Relaxed structures from a DFT study of atomic N adsorbed on bare β-Mo2N(001)

They can include metastable forms and reference structures, such as a clean host or a free molecule. Learned potentials proposed many of the starting structures, and made any amorphous part.

A slab (Mo64N33), relaxed in rev-vdW-DF2 with the first 48 atoms held:
97
Lattice="12.0456 0 0 0 12.0456 0 0 0 23.0598" pbc="T T F"
Mo 3.012 0 5.013
Mo 9.034 0 5.013
Mo 0 3.012 5.013
Mo 6.023 3.012 5.013
Mo 3.012 6.023 5.013
Mo 9.034 6.023 5.013
Mo 0 9.034 5.013
Mo 6.023 9.034 5.013
N 4.517 1.506 5.124
N 10.54 1.506 5.124
N 1.506 4.517 5.124
N 7.529 4.517 5.124
N 4.517 7.529 5.124
N 10.54 7.529 5.124
N 1.506 10.54 5.124
N 7.529 10.54 5.124
Mo 0 0 5.235
Mo 6.023 0 5.235
Mo 3.012 3.012 5.235
Mo 9.034 3.012 5.235
Mo 0 6.023 5.235
Mo 6.023 6.023 5.235
Mo 3.012 9.034 5.235
Mo 9.034 9.034 5.235
Mo 1.506 1.506 6.993
Mo 7.529 1.506 6.993
Mo 4.517 4.517 6.993
Mo 10.54 4.517 6.993
Mo 1.506 7.529 6.993
Mo 7.529 7.529 6.993
Mo 4.517 10.54 6.993
Mo 10.54 10.54 6.993
N 3.012 0 7.103
N 9.034 0 7.103
N 0 3.012 7.103
N 6.023 3.012 7.103
N 3.012 6.023 7.103
N 9.034 6.023 7.103
N 0 9.034 7.103
N 6.023 9.034 7.103
Mo 4.517 1.506 7.215
Mo 10.54 1.506 7.215
Mo 1.506 4.517 7.215
Mo 7.529 4.517 7.215
Mo 4.517 7.529 7.215
Mo 10.54 7.529 7.215
Mo 1.506 10.54 7.215
Mo 7.529 10.54 7.215
N 1.499 1.513 9.099
N 7.524 1.502 9.103
N 4.522 4.522 9.104
N 10.548 4.509 9.099
N 1.51 7.533 9.104
N 7.538 7.52 9.103
N 4.509 10.55 9.104
N 10.535 10.536 9.103
Mo 12.036 0.003 9.202
Mo 3.009 3.021 9.202
Mo 9.036 3.002 9.202
Mo 0.011 6.02 9.203
Mo 6.023 6.029 9.219
Mo 3.017 9.034 9.219
Mo 6.023 9.033 9.209
Mo 9.028 9.035 9.218
Mo 6.023 12.04 9.218
Mo 3 0.013 9.316
Mo 9.067 0.033 9.31
Mo 0 3.012 9.327
Mo 6.022 3.011 9.336
Mo 2.979 5.991 9.311
Mo 9.045 6.009 9.316
Mo 0 9.034 9.336
Mo 4.504 1.491 11.025
Mo 10.529 1.494 11.014
Mo 1.517 4.529 11.014
Mo 7.543 4.533 11.025
Mo 10.525 7.516 11.024
Mo 1.52 10.553 11.024
Mo 1.524 1.488 11.09
Mo 7.554 1.511 11.1
Mo 4.492 4.511 11.101
Mo 10.522 4.535 11.09
Mo 1.499 7.504 11.101
Mo 4.612 7.623 11.101
Mo 7.398 7.656 11.113
Mo 4.646 10.409 11.113
Mo 7.433 10.444 11.102
Mo 10.546 10.565 11.101
N 0.001 0.02 11.393
N 6.019 0.068 11.372
N 2.991 3.011 11.394
N 9.054 3.011 11.393
N -0.001 6.003 11.394
N 6.025 5.954 11.373
N 2.943 9.037 11.372
N 9.102 9.031 11.371
N 6.025 9.035 11.931

A slab (Mo64N33), relaxed in vdW-DF2 with the first 48 atoms held:
97
Lattice="12.3616 0 0 0 12.3616 0 0 0 23.6647" pbc="T T F"
Mo 3.091 0 5.145
Mo 9.271 0 5.145
Mo 0 3.091 5.145
Mo 6.181 3.091 5.145
Mo 3.091 6.181 5.145
Mo 9.271 6.181 5.145
Mo 0 9.271 5.145
Mo 6.181 9.271 5.145
N 4.635 1.545 5.259
N 10.817 1.545 5.259
N 1.545 4.635 5.259
N 7.726 4.635 5.259
N 4.635 7.726 5.259
N 10.817 7.726 5.259
N 1.545 10.817 5.259
N 7.726 10.817 5.259
Mo 0 0 5.372
Mo 6.181 0 5.372
Mo 3.091 3.091 5.372
Mo 9.271 3.091 5.372
Mo 0 6.181 5.372
Mo 6.181 6.181 5.372
Mo 3.091 9.271 5.372
Mo 9.271 9.271 5.372
Mo 1.545 1.545 7.177
Mo 7.726 1.545 7.177
Mo 4.635 4.635 7.177
Mo 10.817 4.635 7.177
Mo 1.545 7.726 7.177
Mo 7.726 7.726 7.177
Mo 4.635 10.817 7.177
Mo 10.817 10.817 7.177
N 3.091 0 7.29
N 9.271 0 7.29
N 0 3.091 7.29
N 6.181 3.091 7.29
N 3.091 6.181 7.29
N 9.271 6.181 7.29
N 0 9.271 7.29
N 6.181 9.271 7.29
Mo 4.635 1.545 7.404
Mo 10.817 1.545 7.404
Mo 1.545 4.635 7.404
Mo 7.726 4.635 7.404
Mo 4.635 7.726 7.404
Mo 10.817 7.726 7.404
Mo 1.545 10.817 7.404
Mo 7.726 10.817 7.404
N 7.718 1.537 9.356
N 1.537 1.554 9.353
N 4.645 4.644 9.357
N 10.825 4.627 9.353
N 1.554 7.734 9.357
N 7.741 7.712 9.353
N 4.621 10.832 9.354
N 10.808 10.809 9.356
Mo 12.349 0.002 9.451
Mo 3.089 3.103 9.451
Mo 9.272 3.078 9.451
Mo 0.014 6.179 9.452
Mo 6.184 6.192 9.475
Mo 3.101 9.274 9.475
Mo 6.181 9.27 9.455
Mo 9.261 9.269 9.474
Mo 6.178 12.352 9.474
Mo 3.077 0.015 9.608
Mo 9.323 0.051 9.596
Mo 0 3.091 9.618
Mo 6.18 3.09 9.628
Mo 3.039 6.13 9.597
Mo 9.284 6.165 9.608
Mo 0 9.271 9.628
Mo 4.63 1.525 11.335
Mo 10.805 1.534 11.323
Mo 1.557 4.648 11.323
Mo 7.734 4.657 11.335
Mo 10.797 7.721 11.334
Mo 1.565 10.822 11.334
Mo 1.572 1.518 11.398
Mo 7.772 1.561 11.408
Mo 4.59 4.618 11.409
Mo 10.789 4.663 11.398
Mo 1.528 7.681 11.409
Mo 4.742 7.831 11.416
Mo 7.563 7.886 11.42
Mo 4.796 10.654 11.42
Mo 7.62 10.709 11.417
Mo 10.834 10.862 11.409
N 0.005 0.031 11.707
N 6.182 0.09 11.674
N 3.059 3.085 11.708
N 9.302 3.095 11.707
N 6.178 6.089 11.675
N 12.356 6.15 11.708
N 2.999 9.269 11.674
N 9.362 9.273 11.673
N 6.183 9.272 12.308

A slab (Mo64N33), relaxed in RPBE with the first 48 atoms held:
97
Lattice="12.137 0 0 0 12.137 0 0 0 23.2346" pbc="T T F"
Mo 3.035 0 5.051
Mo 9.103 0 5.051
Mo 0 3.035 5.051
Mo 6.068 3.035 5.051
Mo 3.035 6.068 5.051
Mo 9.103 6.068 5.051
Mo 0 9.103 5.051
Mo 6.068 9.103 5.051
N 4.551 1.517 5.163
N 10.62 1.517 5.163
N 1.517 4.551 5.163
N 7.586 4.551 5.163
N 4.551 7.586 5.163
N 10.62 7.586 5.163
N 1.517 10.62 5.163
N 7.586 10.62 5.163
Mo 0 0 5.274
Mo 6.068 0 5.274
Mo 3.035 3.035 5.274
Mo 9.103 3.035 5.274
Mo 0 6.068 5.274
Mo 6.068 6.068 5.274
Mo 3.035 9.103 5.274
Mo 9.103 9.103 5.274
Mo 1.517 1.517 7.046
Mo 7.586 1.517 7.046
Mo 4.551 4.551 7.046
Mo 10.62 4.551 7.046
Mo 1.517 7.586 7.046
Mo 7.586 7.586 7.046
Mo 4.551 10.62 7.046
Mo 10.62 10.62 7.046
N 3.035 0 7.157
N 9.103 0 7.157
N 0 3.035 7.157
N 6.068 3.035 7.157
N 3.035 6.068 7.157
N 9.103 6.068 7.157
N 0 9.103 7.157
N 6.068 9.103 7.157
Mo 4.551 1.517 7.269
Mo 10.62 1.517 7.269
Mo 1.517 4.551 7.269
Mo 7.586 4.551 7.269
Mo 4.551 7.586 7.269
Mo 10.62 7.586 7.269
Mo 1.517 10.62 7.269
Mo 7.586 10.62 7.269
N 1.51 1.524 9.171
N 7.581 1.512 9.177
N 10.627 4.544 9.171
N 4.557 4.558 9.178
N 1.523 7.591 9.178
N 7.594 7.578 9.179
N 4.543 10.629 9.18
N 10.614 10.615 9.177
Mo 12.125 0.004 9.288
Mo 3.03 3.046 9.288
Mo 9.106 3.022 9.288
Mo 0.013 6.064 9.289
Mo 6.073 6.075 9.312
Mo 3.04 9.106 9.312
Mo 6.068 9.102 9.274
Mo 9.096 9.1 9.311
Mo 6.065 12.131 9.311
Mo 3.023 0.013 9.391
Mo 9.143 0.04 9.384
Mo 0 3.035 9.402
Mo 6.067 3.034 9.412
Mo 2.995 6.029 9.385
Mo 9.114 6.054 9.391
Mo 0 9.103 9.412
Mo 4.541 1.5 11.108
Mo 10.609 1.506 11.097
Mo 1.529 4.564 11.097
Mo 7.597 4.569 11.108
Mo 10.603 7.576 11.107
Mo 1.533 10.63 11.107
Mo 1.537 1.498 11.167
Mo 7.613 1.524 11.179
Mo 4.525 4.543 11.181
Mo 10.599 4.572 11.167
Mo 1.508 7.559 11.181
Mo 4.661 7.695 11.191
Mo 7.441 7.727 11.196
Mo 4.693 10.476 11.196
Mo 7.475 10.509 11.192
Mo 10.628 10.647 11.181
N 0.001 0.022 11.499
N 6.066 0.079 11.483
N 3.012 3.034 11.5
N 9.125 3.034 11.499
N -0.001 6.046 11.5
N 6.07 5.989 11.484
N 2.955 9.105 11.483
N 9.181 9.1 11.482
N 6.07 9.104 12.071
